Relaxed point defects in In2WO6 (P212121)

Each is one defect in a periodic cell, named by the atoms that it adds and removes. Nearby atoms may have rearranged, and its site needn't be the most stable one. Unless it was free, the lattice is the bulk crystal's, which may come from another functional.

W in place of one O atom (In32O95W17, charge +8), loosely relaxed in r2SCAN:
144
Lattice="9.6609 0 0 4.8304 -8.9219 0 0 0 -20.5361" pbc="T T T"
O 6.144 -4.69 -20.288
O 10.808 -7.673 -20.175
O 5.977 -7.598 -20.158
O 10.946 -4.692 -20.238
O 1.154 -1.412 -19.967
O 5.99 -1.421 -19.926
In 4.885 -3.295 -19.303
W 0.056 -0.025 -19.307
In 12.064 -6.38 -19.158
In 9.701 -3.29 -19.249
W 4.86 -0.035 -19.246
In 7.251 -6.322 -19.143
O 3.811 -1.493 -18.66
O 8.655 -1.476 -18.677
O 13.44 -7.681 -18.313
O 8.63 -7.64 -18.31
O 3.512 -4.621 -18.287
O 8.349 -4.623 -18.228
O 5.935 -8.698 -17.704
O 10.741 -8.712 -17.658
O 6.155 -3.073 -17.517
O 10.991 -3.052 -17.546
O 6.185 -5.792 -17.367
O 10.982 -5.806 -17.394
In 2.441 -1.237 -17.097
In 7.284 -1.249 -17.137
W 2.444 -4.379 -16.77
W 7.279 -4.372 -16.687
In 4.836 -7.185 -16.482
In 9.628 -7.171 -16.417
O 3.48 -2.9 -16.125
O 8.345 -2.888 -16.109
O 3.543 -5.645 -15.778
O 8.313 -8.77 -15.734
O 13.2 -8.802 -15.719
O 8.358 -5.599 -15.642
O 11.007 -4.329 -15.101
O 6.213 -1.261 -15.117
O 1.333 -1.202 -15.097
O 6.189 -4.276 -15.011
O 10.916 -7.524 -14.707
O 6.108 -7.357 -14.726
In 9.691 -2.794 -14.496
In 4.818 -2.722 -14.543
W 7.164 -8.806 -14.256
W 7.273 -0.024 -14.24
In 12.029 -5.838 -14.029
In 7.245 -5.652 -13.774
O 3.601 -1.319 -13.46
O 8.456 -1.374 -13.432
O 8.278 -7.477 -13.282
O 13.097 -7.542 -13.25
O 3.698 -4.4 -13.177
O 8.475 -4.175 -12.796
O 1.355 -0.14 -12.578
O 6.262 -0.327 -12.536
O 10.71 -3.152 -12.444
O 10.831 -5.881 -12.273
O 5.836 -3.279 -12.287
O 5.923 -5.947 -11.996
In 9.721 -7.887 -11.847
In 7.387 -1.987 -11.754
In 2.497 -1.766 -11.789
W 4.618 -4.522 -11.668
In 4.683 -7.921 -11.637
W 9.862 -4.538 -11.548
O 8.881 -6.061 -10.863
O 3.731 -5.881 -10.662
O 3.668 -3.214 -10.686
O 8.33 -0.403 -10.444
O 3.617 -0.126 -10.446
O 8.444 -3.229 -10.298
In 7.064 -6.127 -10.109
O 1.54 -1.398 -9.985
O 10.933 -7.718 -9.885
O 10.766 -4.235 -9.911
O 5.899 -7.766 -9.797
O 6.043 -4.362 -9.693
O 6.253 -1.727 -9.692
W 7.277 -8.874 -9.014
W 11.973 -8.876 -9.046
In 12.056 -5.646 -8.961
In 4.435 -2.535 -8.922
In 10.06 -2.446 -8.759
W 7.269 -3.304 -8.729
O 13.067 -7.591 -8.276
O 8.018 -7.354 -8.294
O 3.874 -4.416 -8.01
O 8.165 -1.71 -8.024
O 8.386 -4.406 -7.931
O 3.397 -1.183 -7.876
O 1.102 -0.36 -7.558
O 6.155 -0.262 -7.458
O 10.635 -5.862 -7.367
O 5.952 -3.156 -7.296
O 10.856 -3.218 -7.048
In 9.608 -7.678 -6.718
In 4.704 -7.842 -6.629
W 9.73 -4.563 -6.179
W 4.528 -4.392 -6.215
In 2.246 -1.481 -6.01
O 3.717 -5.979 -5.852
In 7.194 -1.607 -5.881
O 8.581 -5.984 -5.749
O 8.597 -3.268 -5.514
O 3.585 -3.162 -5.395
O 3.736 -0.097 -5.428
O 8.538 -0.154 -5.331
O 5.935 -4.628 -5.106
O 5.927 -7.757 -4.899
O 10.776 -7.818 -4.871
O 10.798 -4.642 -4.738
O 5.777 -1.699 -4.414
O 1.023 -1.58 -4.373
In 7.206 -6.203 -4.073
In 11.992 -6.339 -3.955
W 4.787 -0.093 -3.776
W 0.031 -0.056 -3.673
In 9.69 -3.199 -3.351
In 4.876 -3.285 -3.215
O 8.571 -7.577 -3.135
O 13.478 -7.531 -3.083
O 3.392 -4.659 -2.896
O 8.287 -4.616 -2.88
O 3.742 -1.397 -2.929
O 8.599 -1.345 -2.89
O 10.808 -8.733 -2.354
O 6.075 -5.525 -2.365
O 6.034 -8.694 -2.287
O 10.947 -5.708 -2.207
O 6.293 -2.872 -1.809
O 11.055 -2.939 -1.829
In 9.668 -7.08 -1.318
In 4.933 -6.911 -1.302
W 2.405 -4.435 -1.194
W 7.337 -4.373 -1.202
In 2.461 -1.179 -1.136
In 7.237 -1.07 -1.116
O 3.574 -3.097 -0.56
O 8.428 -3.069 -0.511
O 3.472 -5.78 -0.386
O 8.276 -5.821 -0.441
O 8.612 -8.722 -0.283
O 13.476 -8.667 -0.32

W in place of one O atom (In32O95W17, charge -2), loosely relaxed in r2SCAN:
144
Lattice="9.6609 0 0 4.8304 -8.9219 0 0 0 -20.5361" pbc="T T T"
O 6.185 -7.738 -20.193
O 10.803 -7.657 -20.195
O 10.949 -4.686 -20.248
O 1.223 -1.475 -20.035
In 4.568 -3.604 -19.615
W 0.176 -0.016 -19.361
W 5.124 -0.313 -19.284
In 9.82 -3.319 -19.202
W 6.762 -2.229 -19.161
In 7.438 -6.369 -19.145
In 12.017 -6.437 -19.113
O 8.714 -1.508 -18.838
O 3.829 -1.545 -18.615
O 8.622 -7.801 -18.283
O 13.511 -7.683 -18.337
O 3.443 -4.74 -18.239
O 8.346 -4.551 -18.24
O 5.86 -8.818 -17.63
O 10.825 -8.624 -17.588
O 6.234 -3.019 -17.456
O 11.08 -3.013 -17.5
O 6.24 -5.843 -17.435
O 10.949 -5.755 -17.375
In 2.572 -1.159 -17.06
In 7.508 -0.989 -16.881
W 2.452 -4.38 -16.648
W 7.283 -4.353 -16.61
In 4.899 -7.159 -16.46
In 9.619 -7.212 -16.476
O 3.552 -2.924 -16.052
O 8.406 -2.871 -16.05
O 3.536 -5.661 -15.693
O 8.39 -5.666 -15.651
O 8.379 -8.822 -15.613
O 13.28 -8.659 -15.529
O 6.168 -4.332 -15.078
O 11.014 -4.335 -15.065
O 1.359 -1.225 -15.054
O 6.218 -1.185 -15.013
O 6.175 -7.396 -14.714
O 10.975 -7.399 -14.702
In 9.672 -2.754 -14.366
In 4.843 -2.73 -14.382
W 7.211 -8.872 -14.128
W 12.027 -8.816 -14.045
In 7.284 -5.733 -13.781
In 12.066 -5.704 -13.783
O 3.537 -1.347 -13.359
O 8.369 -1.316 -13.347
O 8.3 -7.535 -13.172
O 13.11 -7.475 -13.121
O 3.747 -4.259 -13.079
O 8.562 -4.243 -13.056
O 5.88 -3.169 -12.498
O 10.72 -3.189 -12.482
O 1.32 -0.18 -12.523
O 6.15 -0.142 -12.474
O 5.869 -5.917 -12.197
O 10.677 -5.924 -12.184
In 2.429 -1.859 -11.633
In 7.262 -1.879 -11.633
In 4.838 -7.755 -11.525
In 9.619 -7.742 -11.499
W 4.821 -4.491 -11.514
W 9.652 -4.49 -11.494
O 3.749 -5.842 -10.747
O 8.56 -5.844 -10.745
O 3.747 -3.127 -10.645
O 8.58 -3.126 -10.629
O 3.531 -0.208 -10.508
O 8.37 -0.196 -10.519
O 5.952 -4.215 -9.994
O 10.777 -4.225 -9.974
O 1.325 -1.307 -9.879
O 6.177 -1.316 -9.879
O 6.137 -7.495 -9.767
O 10.974 -7.489 -9.758
W 7.2 -8.867 -9.014
W 12.055 -8.858 -9.033
In 7.21 -5.588 -8.995
In 12.077 -5.591 -9.008
In 4.813 -2.551 -8.899
In 9.645 -2.557 -8.89
O 8.246 -7.406 -8.357
O 13.081 -7.413 -8.324
O 3.711 -4.244 -7.995
O 8.533 -4.244 -7.986
O 3.446 -1.235 -8.019
O 8.31 -1.215 -8.015
O 6.134 -0.183 -7.467
O 1.301 -0.158 -7.442
O 5.849 -5.836 -7.309
O 10.699 -5.809 -7.327
O 5.903 -3.078 -7.149
O 10.725 -3.066 -7.127
In 9.632 -7.639 -6.802
In 4.767 -7.662 -6.713
W 4.787 -4.485 -6.41
W 9.625 -4.495 -6.418
In 7.236 -1.656 -6.155
In 2.376 -1.651 -6.119
O 8.528 -5.959 -5.855
O 3.696 -5.953 -5.824
O 3.703 -3.224 -5.468
O 8.523 -3.23 -5.463
O 3.716 -0.062 -5.5
O 8.539 -0.095 -5.395
O 5.892 -7.72 -4.851
O 10.728 -7.69 -4.929
O 10.694 -4.568 -4.854
O 5.897 -4.547 -4.874
O 1.047 -1.513 -4.464
O 5.88 -1.535 -4.525
In 7.231 -6.194 -4.204
In 12.035 -6.191 -4.169
W 4.824 -0.061 -3.929
W 9.636 -0.017 -3.776
In 9.597 -3.15 -3.564
In 4.8 -3.234 -3.503
O 8.552 -7.585 -3.179
O 13.42 -7.513 -3.1
O 3.751 -1.384 -3.064
O 3.384 -4.667 -2.934
O 8.331 -4.66 -2.854
O 8.553 -1.33 -2.906
O 10.814 -8.662 -2.466
O 6.178 -5.776 -2.416
O 5.967 -8.742 -2.304
O 10.93 -5.805 -2.295
O 6.237 -3.029 -1.995
O 10.864 -3.027 -1.905
In 9.601 -7.194 -1.329
In 4.911 -6.944 -1.274
W 7.219 -4.497 -1.319
W 11.92 -4.508 -1.339
In 2.456 -1.186 -1.271
In 7.084 -0.979 -1.166
O 3.43 -3.104 -0.814
O 3.407 -5.756 -0.394
O 8.427 -5.755 -0.432
O 4.005 -0.08 -0.415
O 13.535 -8.617 -0.321
O 7.914 -3.128 -0.119
O 6.016 -5.146 -0.036

W in place of one O atom (In32O95W17, charge +3, atomic moments summing to 0.9 μB), loosely relaxed in r2SCAN:
144
Lattice="9.6609 0 0 4.8304 -8.9219 0 0 0 -20.5361" pbc="T T T"
O 10.958 -4.83 -20.301
O 10.765 -7.75 -20.157
O 6.244 -4.541 -20.208
O 5.893 -7.527 -20.088
O 1.048 -1.423 -20.035
In 4.392 -3.266 -19.495
W 7.029 -2.839 -19.423
W 4.892 -8.917 -19.326
In 9.99 -3.345 -19.25
W 9.539 -8.876 -19.176
In 12.103 -6.406 -19.19
In 7.25 -6.209 -19.181
O 8.435 -1.499 -18.763
O 3.679 -1.391 -18.599
O 8.27 -4.371 -18.408
O 8.638 -7.542 -18.296
O 3.487 -4.669 -18.268
O 13.402 -7.744 -18.219
O 5.898 -8.806 -17.691
O 10.718 -8.811 -17.669
O 6.375 -2.941 -17.614
O 11.096 -3.07 -17.517
O 11.036 -5.86 -17.375
O 6.26 -5.748 -17.366
In 2.433 -1.284 -16.884
In 7.424 -1.07 -16.866
W 2.514 -4.471 -16.603
W 7.381 -4.409 -16.509
In 4.916 -7.239 -16.4
In 9.791 -7.294 -16.303
O 8.429 -2.886 -16.062
O 3.587 -2.97 -16.048
O 8.502 -5.619 -15.785
O 8.349 -8.77 -15.694
O 3.597 -5.683 -15.693
O 13.276 -8.743 -15.567
O 6.228 -4.275 -15.1
O 11.037 -4.348 -15.099
O 1.342 -1.169 -15.029
O 6.217 -1.16 -15.045
O 11.064 -7.367 -14.657
O 6.246 -7.288 -14.727
In 4.857 -2.676 -14.339
In 9.725 -2.743 -14.33
W 7.253 -8.798 -14.072
W 12.116 -8.853 -13.983
In 12.076 -5.696 -13.706
In 7.221 -5.672 -13.619
O 3.54 -1.285 -13.374
O 8.374 -1.352 -13.331
O 8.358 -7.486 -13.222
O 13.162 -7.508 -13.14
O 8.639 -4.275 -13.123
O 3.776 -4.25 -13.108
O 1.324 -0.106 -12.559
O 5.932 -3.232 -12.532
O 10.766 -3.2 -12.491
O 6.147 -0.168 -12.508
O 5.829 -5.954 -12.127
O 10.708 -5.947 -12.136
In 7.23 -1.918 -11.587
In 2.419 -1.835 -11.627
In 9.649 -7.743 -11.464
W 4.785 -4.48 -11.48
W 9.682 -4.49 -11.47
In 4.824 -7.756 -11.431
O 3.71 -5.826 -10.757
O 8.548 -5.833 -10.791
O 3.763 -3.096 -10.665
O 8.612 -3.132 -10.65
O 3.499 -0.185 -10.548
O 8.331 -0.215 -10.539
O 5.953 -4.204 -10.001
O 10.796 -4.229 -9.972
O 1.306 -1.278 -9.909
O 6.141 -1.306 -9.883
O 6.119 -7.482 -9.717
O 10.961 -7.491 -9.728
W 7.212 -8.867 -9.009
W 12.042 -8.872 -9.022
In 7.21 -5.598 -9.014
In 12.063 -5.612 -8.983
In 4.823 -2.558 -8.88
In 9.667 -2.539 -8.889
O 8.259 -7.413 -8.377
O 13.089 -7.429 -8.352
O 3.73 -4.267 -7.994
O 8.552 -4.262 -8.005
O 3.449 -1.241 -8.037
O 8.298 -1.232 -8.027
O 1.308 -0.189 -7.44
O 6.132 -0.204 -7.45
O 5.888 -5.847 -7.291
O 10.713 -5.84 -7.304
O 5.914 -3.114 -7.139
O 10.735 -3.088 -7.133
In 4.787 -7.674 -6.774
In 9.628 -7.663 -6.812
W 9.619 -4.52 -6.452
W 4.797 -4.523 -6.428
In 7.225 -1.711 -6.182
In 2.396 -1.695 -6.143
O 3.704 -5.987 -5.857
O 8.548 -5.986 -5.855
O 3.724 -3.255 -5.46
O 8.53 -3.252 -5.467
O 3.706 -0.091 -5.482
O 8.512 -0.119 -5.426
O 5.84 -7.727 -4.851
O 10.72 -7.714 -4.888
O 10.722 -4.573 -4.865
O 5.895 -4.616 -4.826
O 1.079 -1.473 -4.46
O 5.9 -1.526 -4.507
In 7.198 -6.261 -4.26
In 12.031 -6.166 -4.231
W 4.827 -0.066 -3.95
W 9.566 -0.057 -3.864
In 4.83 -3.214 -3.56
In 9.661 -3.136 -3.643
O 8.517 -7.59 -3.183
O 13.34 -7.535 -3.157
O 3.755 -1.411 -3.037
O 3.458 -4.669 -2.879
O 8.44 -4.698 -2.897
O 8.553 -1.363 -2.924
O 10.741 -8.726 -2.37
O 5.88 -8.704 -2.282
O 10.985 -5.828 -2.281
O 6.175 -5.763 -2.25
O 6.285 -3.086 -2.003
O 10.912 -3.064 -1.965
W 7.332 -4.529 -1.471
In 9.626 -7.177 -1.394
In 4.77 -7.049 -1.394
W 11.98 -4.511 -1.381
In 2.355 -1.177 -1.417
In 7.073 -1.066 -1.153
O 3.293 -2.998 -0.665
O 8.263 -5.937 -0.472
O 3.55 -5.694 -0.388
O 8.37 -3.239 -0.363
O 8.624 -8.911 -0.292
O 13.406 -8.628 -0.248

W in place of one O atom (In32O95W17, charge +1, atomic moments summing to 0.9 μB), loosely relaxed in r2SCAN:
144
Lattice="9.6609 0 0 4.8304 -8.9219 0 0 0 -20.5361" pbc="T T T"
O 6.074 -4.669 -20.373
O 10.674 -7.644 -20.208
O 10.859 -4.642 -20.222
O 5.83 -1.376 -20.076
O 1.045 -1.369 -19.708
In 6.925 -6.505 -19.257
In 4.826 -3.261 -19.324
W 9.572 -8.891 -19.233
In 11.853 -6.284 -19.106
In 9.604 -3.315 -19.141
W 9.42 -0.009 -18.927
O 3.758 -1.464 -18.591
O 8.461 -1.56 -18.54
O 8.54 -7.608 -18.28
O 8.22 -4.711 -18.279
O 13.343 -7.462 -18.242
O 3.421 -4.555 -18.235
O 10.694 -8.715 -17.691
O 6.087 -3.119 -17.567
O 5.794 -8.702 -17.51
O 10.927 -3.035 -17.466
O 6.048 -5.861 -17.375
O 10.888 -5.775 -17.347
In 2.394 -1.247 -16.984
In 7.085 -1.329 -16.919
W 7.204 -4.473 -16.714
W 2.418 -4.359 -16.646
In 9.604 -7.216 -16.369
In 4.758 -7.179 -16.222
O 8.254 -2.984 -16.073
O 3.479 -2.919 -16.035
O 8.284 -8.798 -15.695
O 13.068 -8.804 -15.713
O 8.279 -5.688 -15.708
O 3.439 -5.641 -15.671
O 6.1 -4.387 -15.099
O 10.951 -4.327 -15.07
O 1.295 -1.208 -15.058
O 6.071 -1.202 -15.038
O 6.122 -7.402 -14.652
O 10.932 -7.383 -14.703
In 4.825 -2.806 -14.367
In 9.612 -2.768 -14.417
W 7.215 -8.883 -14.09
W 12.009 -8.835 -14.096
In 7.207 -5.703 -13.777
In 12.005 -5.679 -13.749
O 3.504 -1.361 -13.39
O 8.311 -1.348 -13.423
O 13.121 -7.517 -13.26
O 8.292 -7.535 -13.232
O 3.74 -4.276 -13.081
O 8.563 -4.27 -13.093
O 5.89 -3.205 -12.491
O 10.701 -3.196 -12.5
O 1.307 -0.194 -12.526
O 6.13 -0.164 -12.529
O 5.861 -5.948 -12.175
O 10.666 -5.949 -12.166
In 2.421 -1.89 -11.628
In 7.267 -1.882 -11.65
In 4.827 -7.753 -11.542
In 9.614 -7.755 -11.513
W 4.831 -4.501 -11.5
W 9.638 -4.483 -11.515
O 3.735 -5.883 -10.796
O 8.551 -5.863 -10.78
O 3.736 -3.161 -10.639
O 8.571 -3.149 -10.632
O 8.375 -0.205 -10.583
O 3.556 -0.241 -10.525
O 5.949 -4.247 -9.991
O 10.779 -4.246 -9.991
O 1.369 -1.327 -9.86
O 6.216 -1.328 -9.881
O 6.162 -7.533 -9.758
O 10.991 -7.504 -9.769
W 12.087 -8.849 -9.07
In 12.108 -5.599 -9.058
W 7.237 -8.877 -9.012
In 7.272 -5.603 -9.03
In 9.704 -2.593 -8.901
In 4.826 -2.54 -8.927
O 8.311 -7.418 -8.387
O 13.136 -7.416 -8.379
O 8.397 -1.206 -8.067
O 3.772 -4.285 -8.014
O 8.605 -4.266 -7.965
O 3.502 -1.239 -7.997
O 6.222 -0.175 -7.466
O 1.392 -0.154 -7.393
O 5.94 -5.86 -7.348
O 10.795 -5.827 -7.319
O 5.968 -3.096 -7.206
O 10.816 -3.068 -7.113
In 9.686 -7.654 -6.835
In 4.849 -7.643 -6.795
W 4.869 -4.499 -6.479
W 9.73 -4.507 -6.437
In 7.357 -1.728 -6.284
In 2.5 -1.673 -6.069
O 3.812 -5.987 -5.831
O 8.678 -5.988 -5.811
O 3.821 -3.3 -5.463
O 8.614 -3.236 -5.468
O 3.89 -0.101 -5.477
O 8.659 -0.115 -5.437
O 6.068 -4.607 -4.953
O 10.9 -7.67 -4.884
O 5.989 -7.67 -4.787
O 10.793 -4.514 -4.838
O 6.192 -1.492 -4.551
O 1.216 -1.452 -4.342
In 12.139 -6.036 -4.176
In 7.385 -6.175 -4.138
W 5.121 -0.081 -4.005
W 4.844 -8.862 -3.885
In 9.64 -3.109 -3.592
In 5.098 -3.424 -3.533
O 4.046 -1.61 -3.328
O 8.643 -7.68 -3.182
O 13.393 -7.487 -3.147
O 8.726 -1.265 -2.865
O 3.561 -4.693 -2.758
O 8.457 -4.65 -2.8
O 6.225 -5.539 -2.385
O 10.764 -8.805 -2.295
O 11.067 -5.82 -2.263
O 5.958 -8.491 -2.24
O 6.397 -2.909 -1.979
O 10.949 -3.118 -1.945
In 2.766 -1.507 -1.824
In 4.752 -6.631 -1.47
In 9.631 -7.085 -1.443
W 11.97 -4.484 -1.213
W 7.391 -4.387 -1.215
In 7.29 -1.115 -1.17
O 3.531 -3.185 -0.575
W 6.266 -8.797 -0.356
O 8.304 -5.824 -0.409
O 8.379 -3.029 -0.425
O 13.662 -8.792 -0.257
O 3.323 -5.872 -0.272
O 8.276 -8.632 -0.135

W in place of one O atom (In32O95W17, charge +5, atomic moments summing to 1 μB), loosely relaxed in r2SCAN:
144
Lattice="9.6609 0 0 4.8304 -8.9219 0 0 0 -20.5361" pbc="T T T"
O 5.924 -7.607 -20.329
O 6.168 -4.782 -20.253
O 10.841 -4.738 -20.274
O 11.019 -7.733 -20.112
O 5.971 -1.471 -20.092
W 14.369 -8.785 -19.229
In 4.916 -3.363 -19.212
W 4.968 -0.056 -19.212
In 7.184 -6.435 -19.013
In 11.972 -6.239 -19.028
In 9.635 -3.538 -18.98
O 8.867 -1.485 -18.68
O 3.887 -1.497 -18.64
O 8.752 -7.644 -18.304
O 6.196 -8.833 -18.157
O 13.459 -7.605 -18.244
O 8.266 -4.81 -18.186
O 3.532 -4.645 -18.188
O 10.858 -8.788 -17.682
O 6.263 -3.117 -17.559
O 11.095 -3.019 -17.585
O 6.1 -5.93 -17.277
O 10.93 -5.737 -17.326
In 2.525 -1.236 -16.998
In 7.322 -1.34 -16.939
W 2.497 -4.351 -16.567
W 7.235 -4.478 -16.53
In 9.679 -7.217 -16.343
In 4.787 -7.196 -16.135
O 8.388 -3.014 -16.083
O 3.582 -2.918 -16.05
O 8.329 -8.768 -15.712
O 13.185 -8.828 -15.735
O 8.342 -5.685 -15.635
O 3.487 -5.645 -15.645
O 1.331 -1.155 -15.154
O 11.017 -4.282 -15.075
O 6.167 -1.217 -15.081
O 6.134 -4.367 -15.046
O 11.023 -7.377 -14.732
O 6.192 -7.353 -14.634
In 9.689 -2.706 -14.368
In 4.855 -2.74 -14.31
W 7.243 -8.872 -14.083
W 12.027 -8.865 -14.074
In 12.029 -5.699 -13.692
In 7.255 -5.724 -13.639
O 3.5 -1.358 -13.394
O 8.342 -1.337 -13.4
O 13.162 -7.527 -13.283
O 8.342 -7.558 -13.23
O 3.75 -4.265 -13.095
O 8.58 -4.235 -13.105
O 1.3 -0.195 -12.57
O 6.132 -0.153 -12.559
O 5.885 -3.208 -12.471
O 10.712 -3.2 -12.493
O 10.65 -5.956 -12.156
O 5.839 -5.96 -12.127
In 2.405 -1.884 -11.619
In 7.254 -1.894 -11.629
In 4.79 -7.775 -11.526
In 9.611 -7.757 -11.472
W 4.786 -4.511 -11.48
W 9.628 -4.486 -11.503
O 3.678 -5.877 -10.809
O 8.511 -5.86 -10.813
O 3.703 -3.161 -10.636
O 8.549 -3.161 -10.628
O 8.319 -0.212 -10.566
O 3.505 -0.23 -10.525
O 5.892 -4.237 -9.959
O 10.737 -4.247 -9.971
O 1.336 -1.33 -9.861
O 6.138 -1.312 -9.894
O 6.102 -7.527 -9.737
O 10.923 -7.511 -9.74
In 7.217 -5.607 -9.056
In 12.022 -5.634 -9.055
W 7.19 -8.872 -9.02
W 12.015 -8.879 -9.045
In 9.65 -2.575 -8.905
In 4.766 -2.533 -8.922
O 8.239 -7.409 -8.368
O 13.073 -7.419 -8.405
O 8.304 -1.24 -8.063
O 3.659 -4.28 -7.985
O 8.517 -4.273 -7.961
O 3.482 -1.205 -7.966
O 1.319 -0.19 -7.409
O 6.163 -0.177 -7.418
O 10.7 -5.865 -7.276
O 5.882 -5.832 -7.31
O 5.851 -3.108 -7.161
O 10.709 -3.094 -7.11
In 4.793 -7.652 -6.871
In 9.568 -7.715 -6.788
W 4.757 -4.528 -6.494
W 9.628 -4.537 -6.463
In 7.261 -1.801 -6.277
In 2.403 -1.72 -6.134
O 3.713 -6.024 -5.868
O 8.576 -6.031 -5.796
O 8.515 -0.152 -5.526
O 3.7 -3.301 -5.424
O 8.506 -3.3 -5.427
O 3.691 -0.114 -5.344
O 5.845 -7.701 -4.836
O 10.627 -7.678 -4.752
O 5.878 -4.624 -4.848
O 10.71 -4.532 -4.835
O 6 -1.539 -4.524
O 1.057 -1.489 -4.429
In 12.016 -6.093 -4.274
In 7.228 -6.124 -4.221
W 9.556 -0.052 -4.032
W 4.936 -0.183 -3.931
In 4.853 -3.33 -3.572
In 9.599 -3.211 -3.565
O 13.158 -7.638 -3.282
O 3.88 -1.541 -3.026
O 8.426 -7.686 -2.887
O 8.619 -1.386 -2.908
O 8.32 -4.724 -2.767
O 3.622 -4.798 -2.677
O 5.779 -8.497 -2.37
O 10.744 -8.797 -2.289
O 11.073 -5.73 -2.332
O 6.288 -6.046 -2.155
O 11.014 -3.099 -1.953
O 6.254 -3.116 -1.931
In 4.41 -6.877 -1.609
W 7.197 -7.794 -1.352
In 10.03 -7.063 -1.277
In 2.606 -1.457 -1.329
In 7.238 -1.166 -1.278
W 12.038 -4.47 -1.214
W 7.315 -4.422 -1.183
O 8.203 -6.179 -0.492
O 13.519 -8.823 -0.363
O 8.452 -3.301 -0.35
O 3.515 -3.187 -0.432
O 3.368 -5.851 -0.253
O 8.676 -8.583 -0.211

W in place of one O atom (In32O95W17, charge +7, atomic moments summing to 1 μB), relaxed in r2SCAN:
144
Lattice="9.6609 0 0 4.8304 -8.9219 0 0 0 -20.5361" pbc="T T T"
O 6.144 -4.695 -20.287
O 10.803 -7.666 -20.176
O 5.977 -7.606 -20.159
O 10.952 -4.689 -20.245
O 1.152 -1.418 -19.983
O 5.985 -1.425 -19.941
In 4.883 -3.301 -19.303
W 0.061 -0.035 -19.306
W 4.863 -0.039 -19.254
In 12.069 -6.38 -19.159
In 9.7 -3.298 -19.247
In 7.255 -6.331 -19.145
O 3.814 -1.497 -18.657
O 8.657 -1.483 -18.672
O 8.631 -7.651 -18.31
O 13.446 -7.685 -18.315
O 3.518 -4.628 -18.28
O 8.352 -4.634 -18.23
O 5.939 -8.712 -17.706
O 10.75 -8.72 -17.669
O 6.164 -3.079 -17.528
O 11.003 -3.06 -17.548
O 6.182 -5.801 -17.375
O 10.989 -5.811 -17.396
In 7.288 -1.257 -17.122
In 2.45 -1.248 -17.084
W 2.454 -4.386 -16.753
W 7.278 -4.383 -16.684
In 4.836 -7.194 -16.476
In 9.638 -7.18 -16.418
O 3.497 -2.916 -16.108
O 8.347 -2.9 -16.106
O 3.538 -5.659 -15.764
O 8.317 -8.779 -15.734
O 13.199 -8.809 -15.714
O 8.358 -5.615 -15.653
O 11.008 -4.336 -15.101
O 6.212 -1.262 -15.112
O 1.334 -1.211 -15.095
O 6.188 -4.296 -15.027
O 10.926 -7.514 -14.708
O 6.112 -7.365 -14.728
In 9.684 -2.802 -14.48
In 4.832 -2.733 -14.502
W 7.17 -8.814 -14.247
W 7.27 -0.021 -14.225
In 12.026 -5.826 -13.993
In 7.248 -5.661 -13.772
O 3.592 -1.32 -13.454
O 8.448 -1.368 -13.422
O 8.285 -7.488 -13.293
O 13.1 -7.544 -13.243
O 3.714 -4.403 -13.156
O 8.516 -4.181 -12.877
O 1.353 -0.137 -12.576
O 6.249 -0.312 -12.532
O 10.728 -3.144 -12.446
O 5.832 -3.259 -12.349
O 10.821 -5.875 -12.244
O 5.931 -5.949 -12.002
In 9.72 -7.855 -11.823
In 2.499 -1.754 -11.768
In 7.37 -1.98 -11.741
In 4.689 -7.913 -11.623
W 4.642 -4.517 -11.64
W 9.843 -4.503 -11.539
O 8.856 -6.051 -10.88
O 3.724 -5.884 -10.677
O 3.674 -3.193 -10.69
O 8.476 -3.267 -10.376
O 8.324 -0.398 -10.448
O 3.61 -0.121 -10.448
In 7.057 -6.081 -10.075
O 1.52 -1.379 -9.972
O 10.934 -7.721 -9.866
O 10.778 -4.235 -9.909
O 5.902 -7.741 -9.789
O 5.949 -4.35 -9.773
O 6.253 -1.735 -9.685
W 7.27 -8.866 -9.009
W 11.975 -8.891 -9.031
In 12.048 -5.657 -8.965
In 4.435 -2.566 -8.899
W 7.25 -3.328 -8.754
In 10.01 -2.449 -8.786
O 13.065 -7.594 -8.274
O 8.027 -7.346 -8.299
O 3.818 -4.414 -7.983
O 8.169 -1.674 -8.005
O 8.411 -4.359 -7.908
O 3.388 -1.185 -7.887
O 1.119 -0.317 -7.536
O 6.127 -0.253 -7.46
O 10.631 -5.858 -7.363
O 5.907 -3.18 -7.247
O 10.826 -3.188 -7.05
In 9.597 -7.664 -6.72
In 4.69 -7.83 -6.619
W 9.73 -4.549 -6.191
W 4.544 -4.359 -6.209
In 2.242 -1.472 -6.018
O 3.75 -5.979 -5.863
In 7.2 -1.634 -5.937
O 8.57 -5.972 -5.754
O 8.598 -3.271 -5.473
O 3.565 -3.151 -5.392
O 3.736 -0.09 -5.432
O 8.527 -0.158 -5.326
O 5.905 -4.603 -5.027
O 5.924 -7.754 -4.886
O 10.775 -7.792 -4.871
O 10.804 -4.637 -4.749
O 5.798 -1.675 -4.434
O 1.027 -1.575 -4.376
In 7.211 -6.205 -4.074
In 12.016 -6.314 -3.979
W 4.808 -0.089 -3.796
W 9.685 -0.06 -3.685
In 9.683 -3.199 -3.364
In 4.885 -3.27 -3.246
O 8.578 -7.581 -3.138
O 13.469 -7.534 -3.083
O 3.415 -4.655 -2.895
O 8.298 -4.629 -2.871
O 3.754 -1.395 -2.943
O 8.602 -1.351 -2.885
O 10.812 -8.738 -2.354
O 6.024 -8.702 -2.288
O 6.099 -5.562 -2.343
O 10.964 -5.714 -2.215
O 6.297 -2.889 -1.826
O 11.061 -2.948 -1.849
In 9.672 -7.082 -1.332
In 4.922 -6.931 -1.305
W 2.411 -4.437 -1.202
W 7.335 -4.389 -1.203
In 2.464 -1.18 -1.158
In 7.242 -1.085 -1.126
O 3.571 -3.095 -0.559
O 8.422 -3.076 -0.508
O 3.479 -5.779 -0.385
O 8.292 -5.821 -0.431
O 8.611 -8.726 -0.289
O 13.469 -8.675 -0.315
